Relaxed structures from a DFT study of La on Al's site in GaAl7N8 (Cm)

They can include metastable forms and reference structures, such as a clean host or a free molecule. Learned potentials proposed many of the starting structures, and made any amorphous part.

A periodic cell (Al27Ga4LaN32, charge -3, net moment 1 μB), relaxed in HSE06:
64
Lattice="-5.0094 -6.2314 -5.3961 5.0094 -6.2314 5.3961 -5.0098 -6.2314 5.3975" pbc="T T T"
Al -5.03 -7.817 -2.729
N -4.38 -9.342 -1.857
Al -2.492 -9.409 -1.828
N -4.714 -6.241 -1.791
La -2.25 -6.213 -1.727
N -6.976 -9.269 -0.052
N -6.944 -12.47 0.031
N -1.953 -12.473 0.018
Ga -5.048 -9.323 -0.045
N -1.956 -9.339 0.01
Al -0.043 -9.208 -0.027
Ga -0.123 -6.405 -0.045
Al -0.034 -3.25 -0.018
N -1.945 -3.148 0.013
Ga 0 -0.007 0.007
Al -5.026 -12.472 0.057
N -2.087 -6.238 0.575
N -4.401 -10.879 0.806
Al -7.539 -10.821 0.824
Al -2.534 -10.915 0.901
N 0.588 -10.855 0.882
N 0.586 -1.634 0.878
N -4.474 -7.79 0.958
N 0.611 -4.696 0.97
Al -2.573 -7.856 1.064
N 0.675 -7.895 1.09
Al -2.571 -4.627 1.067
N -6.796 -14.37 2.471
N -6.782 -10.537 2.453
N -1.887 -14.085 2.646
Al -4.94 -10.832 2.631
N -1.871 -10.837 2.644
Al -0.013 -10.885 2.675
Al -5.032 -7.786 2.739
Al -0.008 -4.693 2.711
Al -4.96 -14.038 2.756
N -1.894 -7.856 2.832
Al -0.008 -7.823 2.774
N -1.888 -4.624 2.825
N -4.141 -12.406 3.074
Al -2.385 -12.456 3.52
N -4.379 -15.633 3.606
Al -2.521 -15.543 3.603
Al -2.524 -9.4 3.613
N 0.637 -9.388 3.603
N -4.391 -9.313 3.607
Al 2.522 -9.287 3.577
N -4.379 -6.235 3.57
Al -2.482 -6.236 3.595
N 0.556 -6.244 3.645
Al 2.452 -6.235 3.641
N -1.955 -12.481 5.42
Al -0.053 -12.47 5.432
N -1.983 -9.444 5.36
Ga -0.049 -9.377 5.409
Al -2.526 -7.882 6.234
Al -2.545 -10.953 6.33
N 0.598 -7.812 6.26
Al 2.463 -7.797 6.3
Al -2.505 -14.015 6.355
N 0.537 -10.928 6.363
N -1.918 -10.988 8.138
Al -0.033 -10.914 8.132
N -1.895 -13.944 8.158

A periodic cell (Al27Ga4LaN32, charge +2), relaxed in DD-RSH-CAM:
64
Lattice="-5.0094 -6.2314 -5.3961 5.0094 -6.2314 5.3961 -5.0098 -6.2314 5.3975" pbc="T T T"
Al -5.096 -7.854 -2.706
La -2.432 -5.958 -1.908
Al -2.5 -9.416 -1.781
N -4.389 -9.349 -1.836
N -4.682 -6.282 -1.754
N -6.954 -9.263 -0.061
Al -5.004 -12.467 0.012
N -1.9 -9.353 0.017
Ga -5.004 -9.328 -0.012
Al -0.002 -9.347 0.013
N -1.915 -3.15 -0.012
Al 0.003 -3.121 0.015
Ga 0.004 -0.011 0.009
N -6.92 -12.451 0.062
Ga 0.057 -6.245 0.061
N -1.911 -6.282 0.237
Al -7.523 -10.81 0.749
N -4.359 -10.927 0.87
Al -2.489 -10.92 0.873
N -4.402 -7.762 0.943
N 0.618 -7.848 0.949
N 0.601 -4.631 0.946
N 0.603 -1.593 0.947
N 0.624 -10.882 0.957
Al -2.513 -7.858 1
Al -2.526 -4.655 1
N -6.705 -10.436 2.439
Al -4.82 -10.796 2.645
N -6.866 -14.203 2.652
Al -4.96 -14.071 2.69
N -1.971 -14.034 2.676
N -1.974 -10.903 2.7
Al -0.102 -10.869 2.687
Al -4.99 -7.758 2.728
Al -0.001 -7.795 2.721
Al -0.003 -4.682 2.724
N -1.884 -7.813 2.767
N -1.896 -4.668 2.752
N -4.493 -12.434 3.547
N -4.412 -15.598 3.62
Al -2.532 -15.57 3.579
Al -2.514 -12.474 3.602
N 0.639 -9.383 3.563
N -4.381 -9.298 3.633
Al -2.503 -9.337 3.635
Al 2.509 -9.164 3.612
N -4.365 -6.221 3.585
Al -2.48 -6.239 3.622
N 0.584 -6.243 3.61
Al 2.482 -6.202 3.609
N -1.982 -12.449 5.414
N -1.945 -9.373 5.405
Ga -0.004 -9.367 5.409
N 3.065 -6.247 5.395
Al -0.095 -12.479 5.479
Al -2.515 -14.002 6.31
N 0.603 -10.956 6.331
Al -2.522 -10.899 6.331
Al -2.522 -7.833 6.27
N 0.609 -7.771 6.304
Al 2.489 -7.794 6.284
N -1.879 -13.934 8.086
N -1.899 -10.934 8.106
Al -0.005 -10.918 8.123

A periodic cell (Al27Ga4LaN32, charge +1, net moment 1 μB), relaxed in DD-RSH-CAM:
64
Lattice="-5.0094 -6.2314 -5.3961 5.0094 -6.2314 5.3961 -5.0098 -6.2314 5.3975" pbc="T T T"
Al -5.1 -7.826 -2.708
La -2.454 -6.116 -1.858
Al -2.476 -9.407 -1.819
N -4.376 -9.335 -1.845
N -4.759 -6.239 -1.791
N -6.918 -12.466 0.045
N -6.945 -9.287 -0.044
Ga -4.994 -9.328 -0.02
N -1.898 -9.339 -0.003
Al 0.002 -9.347 0.005
N -1.905 -3.152 -0.01
Ga 0.06 -6.24 0.073
N -1.856 -6.247 0.291
Al -7.534 -10.838 0.749
N -4.364 -10.932 0.858
Al -2.496 -10.909 0.853
N 0.614 -10.888 0.944
N 0.627 -7.855 0.946
N -4.399 -7.757 0.931
N 0.621 -4.624 0.944
N 0.611 -1.592 0.937
Al -2.497 -7.822 0.987
Al -2.5 -4.671 1.006
N -6.718 -10.484 2.45
N -6.802 -14.255 2.568
Al -4.804 -10.833 2.647
Al -4.946 -14.091 2.659
N -1.976 -14.05 2.664
N -2.004 -10.885 2.668
Al -0.126 -10.887 2.686
Al -4.993 -7.766 2.714
Al 0.002 -7.803 2.712
Al 0.007 -4.67 2.716
N -1.882 -7.819 2.762
N -1.886 -4.657 2.77
N -4.471 -12.456 3.547
N -4.401 -15.611 3.617
Al -2.525 -15.572 3.588
Al -2.477 -12.477 3.596
N 0.634 -9.388 3.554
N -4.39 -9.309 3.619
Al -2.512 -9.343 3.612
Al 2.5 -9.194 3.619
N -4.36 -6.23 3.574
Al -2.472 -6.242 3.61
N 0.588 -6.243 3.597
Al 2.489 -6.216 3.599
N -1.983 -12.464 5.428
Al -0.093 -12.472 5.442
Al -4.997 -9.353 5.409
N -1.94 -9.401 5.366
Ga -0.002 -9.377 5.397
Ga -5.001 -6.248 5.396
Al 0.01 -6.241 5.396
N 3.072 -6.246 5.386
Al -2.512 -14.019 6.317
N 0.613 -10.955 6.325
Al -2.512 -10.906 6.327
Al -2.497 -7.866 6.255
N 0.629 -7.776 6.274
Al 2.498 -7.797 6.274
N -1.883 -13.961 8.099
N -1.889 -10.952 8.106
Al 0.004 -10.925 8.11

A periodic cell (Al27Ga4LaN32), relaxed in DD-RSH-CAM:
64
Lattice="-5.0094 -6.2314 -5.3961 5.0094 -6.2314 5.3961 -5.0098 -6.2314 5.3975" pbc="T T T"
Al -5.126 -7.819 -2.72
N -4.368 -9.315 -1.85
Al -2.462 -9.421 -1.833
N -4.837 -6.23 -1.796
La -2.511 -6.231 -1.803
Ga -9.998 -12.461 0.003
N -6.915 -12.461 0.036
N -6.947 -9.283 -0.047
Ga -5.001 -9.323 -0.017
N -1.9 -9.321 -0.011
N -1.9 -3.139 -0.011
N -1.822 -6.23 0.352
Al -7.488 -10.828 0.841
N -4.372 -10.926 0.862
Al -2.507 -10.896 0.858
N 0.621 -10.874 0.936
N 0.633 -7.854 0.949
N -4.391 -7.739 0.924
N 0.632 -4.606 0.949
N 0.621 -1.586 0.936
Al -2.483 -7.809 1.007
Al -2.483 -4.651 1.007
N -6.762 -14.314 2.52
N -6.762 -10.608 2.52
Al -4.929 -14.088 2.649
Al -4.929 -10.835 2.649
N -1.993 -14.053 2.654
N -1.993 -10.87 2.654
Al -0.117 -10.873 2.676
Al -5.002 -7.77 2.712
Al 0.008 -7.8 2.716
Al 0.008 -4.66 2.716
N -1.882 -7.817 2.778
N -1.882 -4.643 2.778
N -4.455 -12.461 3.548
N 0.642 -9.377 3.546
N -4.398 -15.612 3.615
Al -2.528 -15.57 3.6
Al -2.468 -12.461 3.583
Al -2.528 -9.353 3.6
N -4.398 -9.31 3.615
Al 2.548 -9.27 3.563
N -4.358 -6.23 3.567
Al -2.468 -6.23 3.618
N 0.591 -6.23 3.594
Al 2.494 -6.23 3.599
N -1.938 -9.408 5.349
Al -5 -15.576 5.401
N -1.998 -12.461 5.432
Al -0.118 -12.461 5.441
Ga 0.008 -9.369 5.379
Al -5 -9.347 5.401
Al 0.004 -6.23 5.393
N 3.076 -6.23 5.388
Ga -4.936 -12.462 5.467
Al -2.479 -7.863 6.237
Al -2.508 -14.021 6.324
N 0.619 -10.952 6.32
Al -2.508 -10.901 6.325
N 0.637 -7.766 6.259
Al 2.502 -7.796 6.255
N -1.885 -13.956 8.103
N -1.885 -10.966 8.103
Al 0.007 -10.921 8.108

A periodic cell (Al27Ga4LaN32, charge -1, net moment 1 μB), relaxed in DD-RSH-CAM:
64
Lattice="-5.0094 -6.2314 -5.3961 5.0094 -6.2314 5.3961 -5.0098 -6.2314 5.3975" pbc="T T T"
Al -5.103 -7.824 -2.713
N -4.377 -9.34 -1.855
Al -2.474 -9.436 -1.837
N -4.773 -6.254 -1.787
La -2.386 -6.297 -1.759
Ga -10.01 -12.46 0.008
N -6.93 -12.47 0.036
Al -5.018 -12.477 0.022
N -6.946 -9.292 -0.031
Ga -5.003 -9.335 -0.02
N -1.943 -9.344 0.001
Al -0.031 -9.288 -0.02
Ga 0.013 -6.326 0.032
N -1.913 -3.141 0.005
Al -0.002 -3.148 0.007
N -1.874 -6.2 0.455
N -4.378 -10.933 0.862
Al -2.511 -10.913 0.874
N 0.601 -10.859 0.919
Al -7.513 -10.835 0.856
N -4.403 -7.756 0.937
N 0.615 -4.653 0.935
N 0.596 -1.603 0.921
N 0.657 -7.871 1.001
Al -2.496 -7.814 1.02
Al -2.517 -4.629 1.043
N -6.798 -14.382 2.448
N -6.768 -10.609 2.523
Al -4.933 -10.826 2.64
Al -4.978 -14.093 2.73
N -1.974 -14.056 2.669
N -1.949 -10.881 2.654
Al -0.067 -10.895 2.686
Al -5.008 -7.78 2.723
Al 0.004 -7.815 2.739
Al -0.001 -4.685 2.705
N -1.887 -7.833 2.793
N -1.883 -4.637 2.805
N -4.402 -12.411 3.51
N -4.384 -15.644 3.612
Al -2.524 -15.57 3.618
Al -2.464 -12.458 3.583
Al -2.524 -9.378 3.592
N 0.636 -9.382 3.575
N -4.398 -9.316 3.616
Al 2.534 -9.292 3.578
N -4.365 -6.24 3.571
Al -2.474 -6.233 3.616
N 0.577 -6.244 3.616
Al 2.478 -6.248 3.616
N -1.957 -9.434 5.336
N -1.979 -12.477 5.433
Al -0.095 -12.471 5.436
Ga -0.014 -9.367 5.407
N 3.064 -6.244 5.399
Al -2.512 -7.882 6.208
Al -2.497 -14.03 6.342
N 0.591 -10.95 6.338
Al -2.526 -10.926 6.322
N 0.621 -7.773 6.3
Al 2.487 -7.802 6.28
N -1.885 -13.97 8.127
N -1.902 -10.994 8.112
Al -0.009 -10.932 8.116

A periodic cell (Al27Ga4LaN32, charge -2), relaxed in DD-RSH-CAM:
64
Lattice="-5.0094 -6.2314 -5.3961 5.0094 -6.2314 5.3961 -5.0098 -6.2314 5.3975" pbc="T T T"
Al -5.083 -7.825 -2.726
N -4.382 -9.352 -1.878
Al -2.484 -9.433 -1.84
N -4.741 -6.255 -1.795
La -2.342 -6.256 -1.761
Ga -10.009 -12.454 0.009
N -6.934 -12.467 0.039
Al -5.02 -12.478 0.046
N -1.969 -9.351 0.004
N -6.941 -9.286 -0.039
Ga -5.005 -9.332 -0.046
Al -0.002 -3.183 0.005
N -1.918 -3.142 0.013
N -1.957 -6.196 0.488
N -4.378 -10.91 0.832
Al -7.526 -10.821 0.848
Al -2.51 -10.911 0.881
N 0.595 -10.847 0.903
N -4.423 -7.767 0.941
N 0.589 -4.709 0.903
N 0.591 -1.613 0.903
Al -2.517 -7.818 1.031
N 0.709 -7.915 1.097
Al -2.538 -4.623 1.058
N -6.816 -14.37 2.458
N -6.767 -10.577 2.507
N -1.907 -10.858 2.648
Al -4.924 -10.795 2.606
N -1.948 -14.056 2.668
Al -0.041 -10.882 2.679
Al -5.006 -7.775 2.731
Al 0.002 -4.71 2.674
Al -4.99 -14.055 2.843
N -1.885 -7.836 2.808
Al 0.009 -7.824 2.776
N -1.874 -4.637 2.809
N -4.303 -12.329 3.381
N -4.358 -15.675 3.592
Al -2.512 -15.568 3.613
Al -2.443 -12.439 3.562
Al -2.519 -9.382 3.6
N 0.638 -9.39 3.616
N -4.392 -9.305 3.611
Al 2.531 -9.282 3.586
N -4.364 -6.239 3.571
Al -2.472 -6.229 3.614
N 0.574 -6.246 3.639
Al 2.472 -6.244 3.628
Al -5.059 -15.434 5.341
Ga -5.073 -12.771 5.324
N -1.972 -9.439 5.348
N -1.959 -12.485 5.424
Al -0.076 -12.469 5.431
Ga -0.028 -9.359 5.442
N 3.061 -6.245 5.409
Al -2.519 -7.882 6.217
Al -2.559 -10.952 6.309
N 0.57 -10.946 6.347
N 0.608 -7.775 6.329
Al 2.473 -7.801 6.295
Al -2.477 -14.029 6.358
N -1.871 -13.959 8.149
N -1.915 -10.997 8.11
Al -0.018 -10.933 8.116

A periodic cell (Al27Ga4LaN32, charge +1, net moment 1 μB), relaxed in DD-RSH-CAM:
64
Lattice="-5.0094 -6.2314 -5.3961 5.0094 -6.2314 5.3961 -5.0098 -6.2314 5.3975" pbc="T T T"
Al -5.107 -7.814 -2.733
N -4.374 -9.319 -1.859
Al -2.477 -9.418 -1.845
N -4.766 -6.23 -1.808
La -2.452 -6.231 -1.679
N -6.918 -12.462 0.019
N -6.952 -9.299 -0.044
Ga -5.011 -9.335 -0.032
N -1.904 -9.317 -0.024
N -1.904 -3.143 -0.024
N -1.768 -6.23 0.525
Al -7.504 -10.849 0.839
N -4.377 -10.927 0.861
Al -2.509 -10.908 0.852
N 0.611 -10.873 0.917
N 0.636 -7.857 0.942
N -4.397 -7.74 0.905
N 0.636 -4.603 0.942
N 0.611 -1.587 0.917
Al -2.529 -7.9 1.041
Al -2.529 -4.56 1.041
N -6.799 -14.26 2.538
N -6.8 -10.664 2.538
Al -4.945 -14.088 2.636
N -1.983 -14.049 2.649
N -1.983 -10.874 2.649
Al -4.945 -10.835 2.636
Al -0.098 -10.878 2.663
Al -5.009 -7.768 2.706
Al 0.014 -7.801 2.713
Al 0.014 -4.66 2.713
N -1.881 -7.813 2.767
N -1.881 -4.647 2.767
N -4.471 -12.462 3.545
N 0.636 -9.373 3.537
N -4.404 -15.607 3.597
Al -2.528 -15.561 3.602
Al -2.475 -12.462 3.561
Al -2.529 -9.363 3.602
N -4.405 -9.316 3.597
Al 2.533 -9.274 3.551
N -4.363 -6.23 3.553
Al -2.478 -6.23 3.618
N 0.589 -6.23 3.583
Al 2.491 -6.23 3.586
Al -5 -15.581 5.388
N -2.008 -12.461 5.411
Al -0.129 -12.462 5.421
N -1.943 -9.393 5.351
Ga -0.002 -9.357 5.364
Al -5 -9.342 5.388
Ga -4.998 -6.23 5.385
Al -0.001 -6.23 5.383
N 3.07 -6.23 5.372
Ga -4.809 -12.462 5.458
Al -2.494 -7.843 6.235
Al 2.501 -7.783 6.248
Al -2.497 -14.034 6.319
N 0.612 -10.952 6.301
Al -2.497 -10.889 6.319
N 0.633 -7.765 6.257
N -1.887 -13.966 8.092
N -1.887 -10.957 8.093
Al 0.001 -10.924 8.102

A periodic cell (Al27Ga4LaN32, charge -4), relaxed in DD-RSH-CAM:
64
Lattice="-5.0094 -6.2314 -5.3961 5.0094 -6.2314 5.3961 -5.0098 -6.2314 5.3975" pbc="T T T"
Ga -5.008 -6.242 -5.378
Al -5.014 -7.845 -2.737
Al -2.483 -9.422 -1.816
N -4.367 -9.337 -1.812
N -4.769 -6.242 -1.797
La -2.266 -6.242 -1.735
N -6.976 -9.259 -0.055
N -6.946 -12.473 0.042
N -1.957 -12.473 0.036
Ga -5.046 -9.333 -0.001
N -1.964 -9.347 0.025
Al -0.053 -9.149 -0.048
Al -0.053 -3.333 -0.048
N -1.964 -3.137 0.025
Al -5.023 -12.473 0.086
N -2.129 -6.242 0.544
Al -7.543 -10.807 0.819
N -4.423 -10.886 0.856
Al -2.563 -10.928 0.933
N 0.59 -10.841 0.873
N 0.59 -1.643 0.873
N -4.473 -7.785 0.972
Al -2.566 -7.855 1.062
N 0.669 -7.851 1.068
Al -2.566 -4.629 1.062
N 0.669 -4.633 1.068
N -6.802 -14.414 2.439
N -6.802 -10.533 2.439
N -1.849 -14.127 2.646
N -1.849 -10.82 2.647
Al -0.005 -10.87 2.659
Al -5.029 -7.793 2.744
Al -4.964 -14.051 2.774
Al -4.964 -10.896 2.774
N -1.878 -7.84 2.826
Al 0.008 -7.802 2.755
Al 0.008 -4.682 2.755
N -1.879 -4.644 2.826
N -4.017 -12.474 2.94
Al -2.309 -12.473 3.503
N -4.362 -15.65 3.597
Al -2.51 -15.557 3.601
Al -2.51 -9.39 3.601
N 0.642 -9.378 3.584
N -4.362 -9.297 3.598
Al 2.527 -9.294 3.58
N -4.372 -6.242 3.574
Al -2.478 -6.242 3.612
N 0.567 -6.242 3.67
Al 2.462 -6.242 3.658
Ga -5.133 -12.473 5.243
N -1.966 -9.456 5.341
N -1.942 -12.473 5.427
Al -0.045 -12.473 5.443
Ga -0.037 -9.382 5.395
Al -2.533 -7.908 6.215
N 0.586 -7.829 6.252
Al 2.447 -7.787 6.329
Al -2.519 -14.003 6.35
Al -2.519 -10.943 6.35
N 0.536 -10.931 6.368
Al -0.02 -10.923 8.141
N -1.894 -13.947 8.161
N -1.895 -11 8.161

A periodic cell (Al27Ga4LaN32, charge -3, net moment 1 μB), relaxed in DD-RSH-CAM:
64
Lattice="-5.0094 -6.2314 -5.3961 5.0094 -6.2314 5.3961 -5.0098 -6.2314 5.3975" pbc="T T T"
Ga -5.006 -6.237 -5.388
Al -5.037 -7.819 -2.728
N -4.377 -9.343 -1.86
Al -2.488 -9.413 -1.829
N -4.732 -6.243 -1.787
La -2.242 -6.218 -1.727
N -6.973 -9.265 -0.055
N -6.942 -12.469 0.036
N -1.954 -12.473 0.018
Ga -5.042 -9.324 -0.044
N -1.958 -9.339 0.012
Al -0.044 -9.206 -0.032
Ga -0.127 -6.401 -0.026
Al -0.034 -3.245 -0.019
N -1.946 -3.148 0.013
Al -5.024 -12.472 0.053
N -2.078 -6.237 0.589
N -4.398 -10.884 0.809
Al -7.538 -10.814 0.821
Al -2.532 -10.914 0.899
N 0.589 -10.852 0.888
N 0.588 -1.634 0.883
N -4.47 -7.786 0.959
N 0.611 -4.691 0.969
Al -2.571 -7.853 1.067
N 0.673 -7.894 1.089
Al -2.57 -4.628 1.071
N -6.78 -10.53 2.447
N -6.796 -14.381 2.461
N -1.893 -14.084 2.647
Al -4.941 -10.829 2.629
N -1.876 -10.837 2.645
Al -0.019 -10.885 2.677
Al -5.032 -7.785 2.738
Al -0.008 -4.692 2.71
Al -4.963 -14.042 2.758
N -1.893 -7.854 2.833
Al -0.006 -7.822 2.773
N -1.887 -4.627 2.827
N -4.155 -12.405 3.084
Al -2.397 -12.456 3.515
N -4.376 -15.637 3.602
Al -2.52 -15.547 3.602
Al -2.524 -9.397 3.612
N 0.638 -9.388 3.599
N -4.389 -9.312 3.604
Al 2.524 -9.285 3.576
N -4.377 -6.236 3.568
Al -2.481 -6.237 3.602
N 0.56 -6.243 3.642
Al 2.457 -6.236 3.639
N -1.959 -12.481 5.415
Al -0.06 -12.47 5.435
N -1.981 -9.448 5.356
Ga -0.042 -9.376 5.411
Al -2.525 -7.888 6.229
Al -2.546 -10.955 6.325
N 0.6 -7.806 6.263
Al 2.464 -7.797 6.299
Al -2.508 -14.014 6.351
N 0.539 -10.932 6.363
N -1.918 -10.99 8.134
Al -0.032 -10.917 8.131
N -1.896 -13.945 8.154

A periodic cell (Al27Ga4LaN32, charge -2, net moment 2 μB), relaxed in DD-RSH-CAM:
64
Lattice="-5.0094 -6.2314 -5.3961 5.0094 -6.2314 5.3961 -5.0098 -6.2314 5.3975" pbc="T T T"
Al -5.047 -7.807 -2.72
Al -2.476 -9.411 -1.839
N -4.371 -9.333 -1.844
N -4.735 -6.23 -1.79
La -2.275 -6.228 -1.74
N -6.959 -9.265 -0.057
N -6.932 -12.461 0.021
Al -5.019 -12.461 0.022
Ga -5.02 -9.334 -0.014
N -1.936 -9.326 -0.003
Al -0.025 -9.26 -0.025
Ga -0.043 -6.23 -0.019
Al -0.025 -3.2 -0.025
N -1.936 -3.133 -0.003
N -1.954 -6.23 0.549
Al -7.524 -10.816 0.818
N -4.379 -10.921 0.867
Al -2.512 -10.9 0.877
N 0.596 -10.845 0.893
N -4.431 -7.765 0.944
N 0.596 -1.615 0.893
Al -2.532 -7.833 1.046
N 0.645 -7.825 0.971
Al -2.532 -4.627 1.046
N 0.645 -4.635 0.971
N -6.779 -14.378 2.447
N -6.779 -10.545 2.447
N -1.916 -14.057 2.644
N -1.916 -10.866 2.644
Al -4.954 -14.085 2.684
Al -0.038 -10.884 2.676
Al -4.954 -10.839 2.684
Al -5.019 -7.778 2.721
Al 0.001 -7.792 2.712
Al 0.001 -4.668 2.712
N -1.882 -7.843 2.81
N -1.882 -4.617 2.81
N -4.291 -12.462 3.391
N -4.38 -15.621 3.603
Al -2.514 -15.541 3.598
Al -2.42 -12.461 3.555
Al -2.514 -9.382 3.598
N 0.638 -9.358 3.552
N -4.38 -9.302 3.603
Al 2.533 -9.281 3.558
N -4.365 -6.23 3.558
Al -2.47 -6.23 3.594
N 0.574 -6.23 3.615
Al 2.474 -6.23 3.616
N -1.949 -9.426 5.339
N -1.953 -12.461 5.421
Al -0.065 -12.461 5.427
Ga -0.01 -9.357 5.382
Ga -4.996 -6.23 5.395
N 3.067 -6.23 5.395
Al -2.514 -7.875 6.214
Al -2.507 -14.003 6.325
Al -2.507 -10.919 6.325
N 0.578 -10.927 6.34
N 0.631 -7.771 6.263
Al 2.498 -7.791 6.273
N -1.895 -13.944 8.123
N -1.895 -10.979 8.123
Al -0.01 -10.914 8.117
